Relaxed structures: R-3m RbLuS2(0001) on I-42d CuInS2(101)

8 cells of RbLuS2(0001) on 3 of CuInS2(101), with [1-100] along [11-1]; the film is strained by −0.9% and −4.6% in the plane and +2.0% along its normal. The learned potential PET-MAD placed the film on the substrate, for up to three pairs of terminations. DFT then relaxed up to 6 Å on each side of the interface, with the rest of the substrate held and the rest of the film rigid, and the same atoms of each slab alone.

The interface (30 Cu, 30 In, 24 Lu, 24 Rb and 108 S atoms), relaxed in r2SCAN+rVV10:
216
Lattice="-2.7485 6.1944 0 -13.7427 -6.1944 0 0 0 64" pbc="T T F"
S -12.278 -4.136 7.7
S -9.529 2.058 7.7
S -4.032 2.058 7.7
Cu -13.749 -5.532 8.337
Cu -11 0.662 8.337
Cu -5.503 0.662 8.337
Cu -13.433 -2.775 8.988
Cu -7.936 -2.775 8.988
Cu -5.187 3.42 8.988
S -12.501 -0.626 9.167
S -7.004 -0.626 9.167
S -1.507 -0.626 9.167
In -11.098 -4.754 9.748
In -8.35 1.441 9.748
In -2.853 1.441 9.748
S -15.016 -2.957 10.531
S -9.519 -2.957 10.531
S -6.77 3.237 10.531
In -10.993 -1.04 11.116
In -5.496 -1.04 11.116
In -2.747 5.154 11.116
S -12.349 -5.336 11.855
S -9.6 0.859 11.855
S -4.103 0.859 11.855
Cu -13.73 -3.565 12.338
Cu -8.233 -3.566 12.338
Cu -5.484 2.629 12.338
S -12.528 -1.709 12.95
S -7.031 -1.709 12.95
S -4.282 4.486 12.95
Cu -13.743 0.145 13.565
Cu -8.246 0.145 13.565
Cu -2.749 0.145 13.565
S -9.62 -4.267 14.038
S -6.871 1.927 14.038
S -1.374 1.927 14.038
In -10.994 -2.343 14.797
In -5.497 -2.343 14.797
In -2.749 3.852 14.797
S -14.957 -0.489 15.413
S -9.46 -0.489 15.413
S -3.963 -0.489 15.413
In -13.743 -4.83 16.029
In -10.994 1.364 16.029
In -5.497 1.364 16.029
S -12.368 -2.906 16.787
S -6.871 -2.906 16.787
S -4.123 3.289 16.787
Cu -13.743 -1.123 17.26
Cu -8.246 -1.123 17.26
Cu -2.748 -1.123 17.26
S -12.528 0.73 17.876
S -7.031 0.73 17.876
S -1.534 0.73 17.876
Cu -10.994 -3.611 18.492
Cu -8.246 2.584 18.492
Cu -2.749 2.584 18.492
S -15.117 -1.828 18.965
S -9.62 -1.828 18.965
S -4.123 -1.828 18.965
In -13.743 -6.098 19.723
In -10.994 0.097 19.723
In -5.497 0.096 19.723
S -12.209 -4.244 20.339
S -9.46 1.95 20.339
S -3.963 1.95 20.339
In -13.743 -2.391 20.955
In -8.246 -2.391 20.955
In -5.497 3.803 20.955
S -12.368 -0.467 21.714
S -6.871 -0.467 21.714
S -1.374 -0.467 21.714
Cu -10.994 -4.878 22.186
Cu -8.246 1.316 22.186
Cu -2.749 1.316 22.186
S -9.78 -3.025 22.802
S -7.031 3.17 22.802
S -1.534 3.17 22.802
Cu -10.994 -1.171 23.418
Cu -5.497 -1.171 23.418
Cu -2.749 5.023 23.418
S -15.117 0.611 23.891
S -9.62 0.611 23.891
S -4.123 0.611 23.891
In -13.743 -3.659 24.65
In -8.246 -3.659 24.65
In -5.497 2.536 24.65
S -12.209 -1.805 25.265
S -6.712 -1.805 25.265
S -3.963 4.389 25.265
In -13.743 0.048 25.881
In -8.246 0.048 25.881
In -2.749 0.048 25.881
S -9.645 -4.207 26.634
S -6.88 1.976 26.643
S -1.396 1.984 26.622
Cu -2.753 3.771 27.131
Cu -11.026 -2.417 27.176
Cu -5.473 -2.392 27.168
S -15.296 -0.559 27.722
S -9.77 -0.571 27.747
S -4.252 -0.533 27.75
Cu -13.86 -4.974 28.368
Cu -11.136 1.186 28.407
Cu -5.494 1.356 28.413
S -7.011 -3.161 28.731
S -12.551 -3.097 28.745
S -4.102 3.11 28.823
In -8.21 -1.122 29.624
In -2.551 -1.042 29.571
In -13.979 -1.226 29.738
In -7.678 2.715 29.951
In -10.587 -3.52 30.068
S -12.258 0.531 30.285
S -6.599 0.581 30.297
S -1.136 0.76 30.33
In -2.967 2.412 31.115
S -4.086 -1.777 31.373
S -9.576 -1.88 31.517
S -15.162 -1.82 31.718
Rb -13.16 -3.862 33.508
Rb -6.319 -0.616 33.537
Rb -11.351 1.541 33.579
Rb -4.398 4.848 33.608
S -10.857 -4.202 35.86
S -7.391 -2.646 35.864
S -13.925 -1.883 35.893
S -3.991 -1.087 35.864
S -10.482 -0.346 35.884
S -0.514 0.473 35.905
S -7.07 1.235 35.905
S -3.615 2.767 35.866
Lu -9.591 -2.373 37.301
Lu -12.684 -0.056 37.309
Lu -2.731 0.737 37.309
Lu -9.25 1.498 37.324
Lu -5.816 3.059 37.302
Lu -2.367 4.594 37.319
Lu -13.024 -3.903 37.378
Lu -6.162 -0.812 37.365
S -11.763 -2.087 38.849
S -8.353 -0.554 38.846
S -14.863 0.223 38.847
S -4.906 1.016 38.842
S -11.442 1.778 38.831
S -7.999 3.326 38.844
S -4.567 4.88 38.826
S -1.483 2.55 38.851
Rb -10.889 -4.121 41.205
Rb -7.453 -2.572 41.205
Rb -13.981 -1.798 41.205
Rb -4.017 -1.023 41.205
Rb -10.545 -0.249 41.205
Rb -0.582 0.525 41.205
Rb -7.109 1.3 41.205
Rb -3.674 2.848 41.205
S -13.058 -3.872 43.599
S -9.622 -2.323 43.599
S -6.187 -0.774 43.599
S -12.714 0 43.599
S -2.751 0.774 43.599
S -9.279 1.548 43.599
S -5.843 3.097 43.599
S -2.407 4.645 43.599
Lu -11.804 -2.056 45.082
Lu -8.368 -0.508 45.082
Lu -14.896 0.267 45.082
Lu -4.933 1.041 45.082
Lu -11.46 1.815 45.082
Lu -1.497 2.59 45.082
Lu -8.025 3.364 45.082
Lu -4.589 4.912 45.082
S -10.894 -4.112 46.565
S -7.458 -2.563 46.565
S -13.986 -1.789 46.565
S -4.023 -1.015 46.565
S -10.55 -0.241 46.565
S -0.587 0.534 46.565
S -7.115 1.308 46.565
S -3.679 2.857 46.565
Rb -13.065 -3.862 48.957
Rb -9.629 -2.314 48.957
Rb -6.193 -0.765 48.957
Rb -12.721 0.009 48.957
Rb -2.758 0.783 48.957
Rb -9.285 1.558 48.957
Rb -5.85 3.106 48.957
Rb -2.414 4.655 48.957
S -11.828 -2.022 51.288
S -8.393 -0.474 51.288
S -14.914 0.288 51.291
S -4.957 1.075 51.288
S -11.479 1.837 51.291
S -1.521 2.624 51.288
S -8.043 3.385 51.291
S -4.607 4.934 51.291
Lu -10.927 -4.067 52.781
Lu -7.492 -2.518 52.781
Lu -14.008 -1.772 52.798
Lu -4.056 -0.97 52.781
Lu -10.572 -0.223 52.798
Lu -0.62 0.579 52.781
Lu -7.136 1.325 52.798
Lu -3.701 2.874 52.798
S -13.109 -3.797 54.274
S -9.674 -2.249 54.274
S -6.238 -0.7 54.274
S -12.76 0.059 54.28
S -2.802 0.848 54.274
S -9.324 1.608 54.28
S -5.888 3.156 54.28
S -2.452 4.705 54.28
Rb -14.964 0.369 56.378
Rb -11.528 1.918 56.378
Rb -8.093 3.467 56.378
Rb -4.657 5.015 56.378

The strained slab of R-3m RbLuS2(0001) alone (24 Lu, 24 Rb and 48 S atoms), relaxed in r2SCAN+rVV10:
96
Lattice="-2.7485 6.1944 0 -13.7427 -6.1944 0 0 0 35.84" pbc="T T F"
Rb -13.116 -3.771 6.618
Rb -6.245 -0.678 6.62
Rb -11.379 1.655 6.694
Rb -4.504 4.751 6.693
S -10.88 -4.19 8.746
S -7.4 -2.624 8.749
S -4.008 -1.092 8.745
S -10.495 -0.348 8.743
S -0.529 0.474 8.748
S -3.624 2.749 8.742
S -13.951 -1.855 8.768
S -7.08 1.241 8.769
Lu -9.607 -2.363 10.213
Lu -12.694 -0.056 10.214
Lu -2.736 0.735 10.212
Lu -9.255 1.493 10.219
Lu -5.822 3.042 10.214
Lu -2.384 4.591 10.217
Lu -13.046 -3.902 10.3
Lu -6.174 -0.805 10.3
S -11.78 -2.085 11.726
S -8.368 -0.549 11.727
S -14.88 0.224 11.718
S -4.908 1.012 11.725
S -11.45 1.781 11.699
S -1.497 2.549 11.726
S -8.009 3.322 11.718
S -4.578 4.879 11.698
Rb -10.899 -4.122 14.093
Rb -7.463 -2.573 14.093
Rb -13.991 -1.799 14.093
Rb -4.027 -1.024 14.093
Rb -10.555 -0.25 14.093
Rb -0.592 0.524 14.093
Rb -7.119 1.298 14.093
Rb -3.684 2.847 14.093
S -13.068 -3.873 16.486
S -9.632 -2.324 16.486
S -6.196 -0.775 16.486
S -12.724 -0.001 16.486
S -2.761 0.773 16.486
S -9.289 1.547 16.486
S -5.853 3.096 16.486
S -2.417 4.644 16.486
Lu -11.814 -2.057 17.969
Lu -8.378 -0.509 17.969
Lu -14.906 0.266 17.969
Lu -4.942 1.04 17.969
Lu -11.47 1.814 17.969
Lu -1.507 2.589 17.969
Lu -8.034 3.363 17.969
Lu -4.599 4.911 17.969
S -10.904 -4.113 19.453
S -7.468 -2.564 19.453
S -13.996 -1.79 19.453
S -4.032 -1.016 19.453
S -10.56 -0.242 19.453
S -0.597 0.533 19.453
S -7.125 1.307 19.453
S -3.689 2.856 19.453
Rb -13.074 -3.863 21.844
Rb -9.639 -2.315 21.844
Rb -6.203 -0.766 21.844
Rb -12.731 0.008 21.844
Rb -2.767 0.782 21.844
Rb -9.295 1.557 21.844
Rb -5.86 3.105 21.844
Rb -2.424 4.654 21.844
S -11.838 -2.023 24.175
S -8.402 -0.474 24.175
S -14.924 0.287 24.179
S -4.967 1.074 24.175
S -11.489 1.835 24.179
S -1.531 2.623 24.175
S -8.053 3.384 24.179
S -4.617 4.933 24.179
Lu -10.937 -4.068 25.669
Lu -7.501 -2.519 25.669
Lu -14.018 -1.773 25.686
Lu -4.066 -0.971 25.669
Lu -10.582 -0.224 25.686
Lu -0.63 0.578 25.669
Lu -7.146 1.324 25.686
Lu -3.711 2.873 25.686
S -13.119 -3.798 27.162
S -9.683 -2.25 27.162
S -6.248 -0.701 27.162
S -12.769 0.058 27.167
S -2.812 0.848 27.162
S -9.334 1.607 27.167
S -5.898 3.155 27.167
S -2.462 4.704 27.167
Rb -14.974 0.368 29.266
Rb -11.538 1.917 29.266
Rb -8.102 3.466 29.266
Rb -4.667 5.014 29.266

The interface (30 Cu, 30 In, 24 Lu, 24 Rb and 108 S atoms), relaxed in r2SCAN+rVV10:
216
Lattice="-2.7485 6.1944 0 -13.7427 -6.1944 0 0 0 64" pbc="T T F"
S -12.39 -0.529 7.55
S -6.893 -0.529 7.55
S -1.396 -0.528 7.55
S -14.881 -2.906 8.75
S -9.383 -2.906 8.75
In -13.353 1.217 8.834
In -7.856 1.217 8.834
In -2.358 1.217 8.834
S -6.635 3.288 8.75
In -10.977 -1.175 9.415
In -5.48 -1.175 9.415
In -2.731 5.019 9.415
S -12.477 -5.368 10.332
S -9.729 0.827 10.332
S -4.232 0.827 10.332
Cu -13.845 -3.522 10.69
Cu -8.348 -3.522 10.69
Cu -5.6 2.672 10.69
S -12.506 -1.733 11.334
S -7.009 -1.733 11.334
S -4.26 4.461 11.334
Cu -13.725 0.115 11.936
Cu -8.227 0.115 11.936
Cu -2.73 0.115 11.936
S -9.634 -4.272 12.446
S -6.885 1.922 12.446
S -1.388 1.922 12.446
In -10.994 -2.343 13.194
In -5.497 -2.343 13.194
In -2.749 3.852 13.194
S -14.957 -0.489 13.809
S -9.46 -0.489 13.809
S -3.963 -0.489 13.809
In -13.743 -4.83 14.425
In -10.994 1.364 14.425
In -5.497 1.364 14.425
S -12.368 -2.906 15.184
S -6.871 -2.906 15.184
S -4.123 3.289 15.184
Cu -13.743 -1.123 15.657
Cu -8.246 -1.123 15.657
Cu -2.748 -1.123 15.657
S -12.528 0.73 16.273
S -7.031 0.73 16.273
S -1.534 0.73 16.273
Cu -10.994 -3.611 16.889
Cu -8.246 2.584 16.889
Cu -2.749 2.584 16.889
S -15.117 -1.828 17.361
S -9.62 -1.828 17.361
S -4.123 -1.828 17.361
In -13.743 -6.098 18.12
In -10.994 0.097 18.12
In -5.497 0.096 18.12
S -12.209 -4.244 18.736
S -9.46 1.95 18.736
S -3.963 1.95 18.736
In -13.743 -2.391 19.352
In -8.246 -2.391 19.352
In -5.497 3.803 19.352
S -12.368 -0.467 20.11
S -6.871 -0.467 20.11
S -1.374 -0.467 20.11
Cu -10.994 -4.878 20.583
Cu -8.246 1.316 20.583
Cu -2.749 1.316 20.583
S -9.78 -3.025 21.199
S -7.031 3.17 21.199
S -1.534 3.17 21.199
Cu -10.994 -1.171 21.815
Cu -5.497 -1.171 21.815
Cu -2.749 5.023 21.815
S -15.117 0.611 22.288
S -9.62 0.611 22.288
S -4.123 0.611 22.288
In -13.743 -3.659 23.046
In -8.246 -3.659 23.046
In -5.497 2.536 23.046
S -12.209 -1.805 23.662
S -6.712 -1.805 23.662
S -3.963 4.389 23.662
In -13.743 0.048 24.278
In -8.246 0.048 24.278
In -2.749 0.048 24.278
S -9.62 -4.222 25.037
S -6.871 1.973 25.037
S -1.374 1.973 25.037
Cu -10.994 -2.439 25.509
Cu -5.497 -2.439 25.509
Cu -2.749 3.755 25.509
S -15.277 -0.586 26.125
S -9.78 -0.586 26.125
S -4.282 -0.586 26.125
Cu -13.763 -4.945 26.739
Cu -10.977 1.28 26.717
Cu -5.478 1.288 26.724
S -12.379 -3.159 27.177
S -9.578 3.025 27.227
S -4.099 3.053 27.241
In -8.186 -1.215 27.908
In -13.765 -1.26 27.957
In -2.754 -1.232 27.961
S -12.228 0.627 28.547
S -6.699 0.674 28.598
S -1.279 0.69 28.589
In -11.016 -3.697 29.166
In -8.319 2.456 29.313
In -2.869 2.482 29.344
S -9.652 -1.714 29.917
Cu -13.386 -5.73 30.039
S -15.238 -1.669 29.981
S -4.202 -1.71 30.014
Cu -10.672 0.388 30.078
Cu -5.144 0.459 30.153
Cu -8.198 -3.073 30.715
Cu -13.695 -2.897 30.795
Cu -5.484 3.164 30.858
S -12.185 -4.319 31.244
S -9.494 1.718 31.377
S -3.973 1.8 31.461
Rb -9.966 -3.952 33.836
Rb -3.16 -0.783 33.831
Rb -13.475 -5.58 33.916
Rb -6.59 -2.236 33.87
S -12.205 -3.65 36.026
S -8.778 -2.075 36.031
S -5.33 -0.505 36.043
S -11.863 0.228 36.033
S -1.909 1.011 36.049
S -8.432 1.806 36.008
S -4.992 3.348 36.02
S -15.291 -1.337 36.059
Lu -14.392 -3.356 37.491
Lu -10.969 -1.801 37.475
Lu -7.539 -0.228 37.473
Lu -14.04 0.496 37.506
Lu -4.097 1.32 37.489
Lu -10.61 2.056 37.491
Lu -7.179 3.611 37.492
Lu -3.743 5.145 37.514
S -13.488 -5.405 39.001
S -10.054 -3.85 38.991
S -6.626 -2.29 38.982
S -13.137 -1.547 38.999
S -3.192 -0.747 38.996
S -9.711 0.013 38.986
S -6.281 1.57 38.99
S -2.834 3.106 39.003
Rb -12.255 -3.56 41.361
Rb -8.82 -2.011 41.361
Rb -15.347 -1.237 41.361
Rb -5.384 -0.463 41.361
Rb -11.912 0.312 41.361
Rb -1.948 1.086 41.361
Rb -8.476 1.86 41.361
Rb -5.04 3.409 41.361
S -14.425 -3.311 43.754
S -10.989 -1.762 43.754
S -7.553 -0.214 43.754
S -14.081 0.561 43.754
S -4.117 1.335 43.754
S -10.645 2.109 43.754
S -7.21 3.658 43.754
S -3.774 5.206 43.754
Lu -13.514 -5.367 45.237
Lu -10.079 -3.818 45.237
Lu -6.643 -2.27 45.237
Lu -13.171 -1.495 45.237
Lu -3.207 -0.721 45.237
Lu -9.735 0.053 45.237
Lu -6.299 1.602 45.237
Lu -2.864 3.15 45.237
S -12.261 -3.551 46.72
S -8.825 -2.003 46.72
S -15.353 -1.228 46.72
S -5.389 -0.454 46.72
S -11.917 0.32 46.72
S -1.954 1.095 46.72
S -8.481 1.869 46.72
S -5.046 3.417 46.72
Rb -14.431 -3.302 49.112
Rb -10.996 -1.753 49.112
Rb -7.56 -0.204 49.112
Rb -14.088 0.57 49.112
Rb -4.124 1.344 49.112
Rb -10.652 2.118 49.112
Rb -7.216 3.667 49.112
Rb -3.781 5.215 49.112
S -13.533 -5.346 51.447
S -10.097 -3.797 51.447
S -6.661 -2.248 51.447
S -13.195 -1.461 51.443
S -3.225 -0.7 51.447
S -9.759 0.087 51.443
S -6.324 1.636 51.443
S -2.888 3.184 51.443
Lu -12.294 -3.506 52.937
Lu -8.858 -1.958 52.937
Lu -5.423 -0.409 52.937
Lu -1.987 1.139 52.937
Lu -15.374 -1.211 52.954
Lu -11.939 0.338 52.954
Lu -8.503 1.886 52.954
Lu -5.067 3.435 52.954
S -14.476 -3.236 54.43
S -11.04 -1.688 54.43
S -7.605 -0.139 54.43
S -14.126 0.62 54.435
S -4.169 1.409 54.43
S -10.69 2.168 54.435
S -7.255 3.717 54.435
S -3.819 5.266 54.435
Rb -13.582 -5.264 56.533
Rb -10.147 -3.716 56.533
Rb -6.711 -2.167 56.533
Rb -3.275 -0.618 56.533
